Relaxed structures: P4/nmm LiOH(001) on Pca21 HfO2(100)

2 cells of LiOH(001) on 1 of HfO2(100), with [1-10] along [010]; the film is strained by +1.6% and +1.2% in the plane and −1.1% along its normal. The learned potential PET-MAD placed the film on the substrate, for up to three pairs of terminations. DFT then relaxed up to 6 Å on each side of the interface, with the rest of the substrate held and the rest of the film rigid, and the same atoms of each slab alone.

The interface (20 H, 14 Hf, 20 Li and 48 O atoms), relaxed in r2SCAN+rVV10:
102
Lattice="5.0147 0 0 0 5.0371 0 0 0 51.2" pbc="T T F"
O 0.015 3.817 6.723
O 2.463 1.127 6.908
Hf 1.203 2.534 7.657
Hf 3.792 4.989 7.839
O 2.72 3.434 8.525
O 0.083 1.286 8.774
O 0.11 3.794 9.313
O 2.738 0.844 9.651
Hf 3.818 2.518 10.247
Hf 1.179 5.009 10.572
O 2.18 3.27 11.144
O 4.831 1.26 11.564
O 4.823 3.772 11.871
O 2.146 0.694 12.359
Hf 1.165 2.522 12.877
Hf 3.849 0.003 13.218
O 2.869 3.213 13.737
O 0.203 1.261 14.274
O 0.203 3.779 14.433
O 2.869 0.694 14.97
Hf 3.849 2.522 15.489
Hf 1.165 0.003 15.83
O 2.146 3.213 16.348
O 4.812 1.261 16.885
O 4.812 3.779 17.044
O 2.146 0.694 17.582
Hf 1.165 2.522 18.1
Hf 3.849 0.003 18.441
O 2.869 3.213 18.959
O 0.199 1.261 19.476
O 0.184 3.786 19.71
O 2.852 0.719 20.191
Hf 3.847 2.507 20.731
Hf 1.172 0.005 21.065
O 2.159 3.243 21.535
O 4.846 1.262 22.057
O 4.847 3.829 22.462
O 2.218 0.756 22.829
Hf 1.236 2.487 23.284
Hf 3.874 0.07 23.814
O 2.642 3.441 24.248
O 4.978 1.636 24.685
H 1.793 0.218 25.146
H 4.944 3.165 25.199
O 4.973 4.121 25.429
O 2.508 0.68 25.614
Li 3.312 2.403 25.69
Li 1.091 1.838 26.475
Li 3.7 4.764 26.817
Li 1.186 4.501 26.857
O 2.45 3.206 27.233
O 0.083 0.742 27.635
H 2.609 2.859 28.117
H 4.932 1.081 28.517
H 2.056 0.69 28.968
H 4.805 3.387 28.957
O 2.257 0.738 29.907
O 4.765 3.257 29.907
Li 1.002 1.997 30.729
Li 3.51 1.997 30.731
Li 1.003 4.516 30.731
Li 3.51 4.515 30.729
O 4.764 0.738 31.551
O 2.257 3.257 31.551
H 4.764 0.739 32.515
H 2.256 3.258 32.515
H 2.259 0.739 32.983
H 4.766 3.258 32.983
O 2.257 0.738 33.947
O 4.765 3.257 33.947
Li 1.002 1.997 34.768
Li 3.51 1.997 34.77
Li 1.003 4.516 34.77
Li 3.51 4.515 34.768
O 4.764 0.738 35.591
O 2.257 3.257 35.591
H 4.764 0.739 36.554
H 2.256 3.258 36.554
H 2.259 0.739 37.023
H 4.766 3.258 37.023
O 2.257 0.738 37.986
O 4.765 3.257 37.986
Li 1.002 1.997 38.808
Li 3.51 1.997 38.81
Li 1.003 4.516 38.81
Li 3.51 4.515 38.808
O 4.764 0.738 39.63
O 2.257 3.257 39.63
H 4.755 0.736 40.59
H 2.248 3.254 40.59
H 2.251 0.731 41.037
H 4.759 3.249 41.037
O 2.263 0.736 41.997
O 4.77 3.255 41.997
Li 1.005 1.995 42.817
Li 3.514 1.996 42.818
Li 1.007 4.515 42.818
Li 3.513 4.514 42.817
O 4.769 0.736 43.637
O 2.261 3.255 43.637
H 4.767 0.73 44.594
H 2.259 3.248 44.594

The strained slab of P4/nmm LiOH(001) alone (20 H, 20 Li and 20 O atoms), relaxed in r2SCAN+rVV10:
60
Lattice="5.0147 0 0 0 5.0371 0 0 0 33.6" pbc="T T F"
H 2.261 0.689 6.975
H 4.78 3.2 6.975
O 2.269 0.691 7.932
O 4.778 3.208 7.932
Li 3.522 4.468 8.747
Li 3.523 1.949 8.751
Li 1.015 1.951 8.756
Li 1.015 4.469 8.753
O 4.778 0.69 9.572
O 2.272 3.21 9.572
H 4.757 0.684 10.532
H 2.261 3.208 10.532
H 2.257 0.713 10.979
H 4.767 3.231 10.979
O 2.272 0.712 11.939
O 4.779 3.23 11.939
Li 1.016 1.97 12.76
Li 3.524 1.971 12.762
Li 1.017 4.489 12.762
Li 3.524 4.489 12.76
O 4.778 0.712 13.582
O 2.271 3.23 13.582
H 4.778 0.713 14.546
H 2.27 3.231 14.546
H 2.273 0.713 15.014
H 4.78 3.231 15.014
O 2.272 0.712 15.978
O 4.779 3.23 15.978
Li 1.016 1.97 16.799
Li 3.524 1.971 16.801
Li 1.017 4.489 16.801
Li 3.524 4.489 16.799
O 4.778 0.712 17.622
O 2.271 3.23 17.622
H 4.778 0.713 18.586
H 2.27 3.231 18.586
H 2.273 0.713 19.054
H 4.78 3.231 19.054
O 2.272 0.712 20.018
O 4.779 3.23 20.018
Li 1.016 1.97 20.839
Li 3.524 1.971 20.841
Li 1.017 4.489 20.841
Li 3.524 4.489 20.839
O 4.778 0.712 21.662
O 2.271 3.23 21.662
H 4.769 0.709 22.621
H 2.262 3.228 22.621
H 2.265 0.704 23.069
H 4.773 3.223 23.069
O 2.276 0.71 24.029
O 4.784 3.228 24.029
Li 1.019 1.969 24.849
Li 3.528 1.969 24.849
Li 1.021 4.488 24.849
Li 3.527 4.487 24.849
O 4.783 0.71 25.668
O 2.275 3.228 25.668
H 4.781 0.703 26.625
H 2.273 3.222 26.625
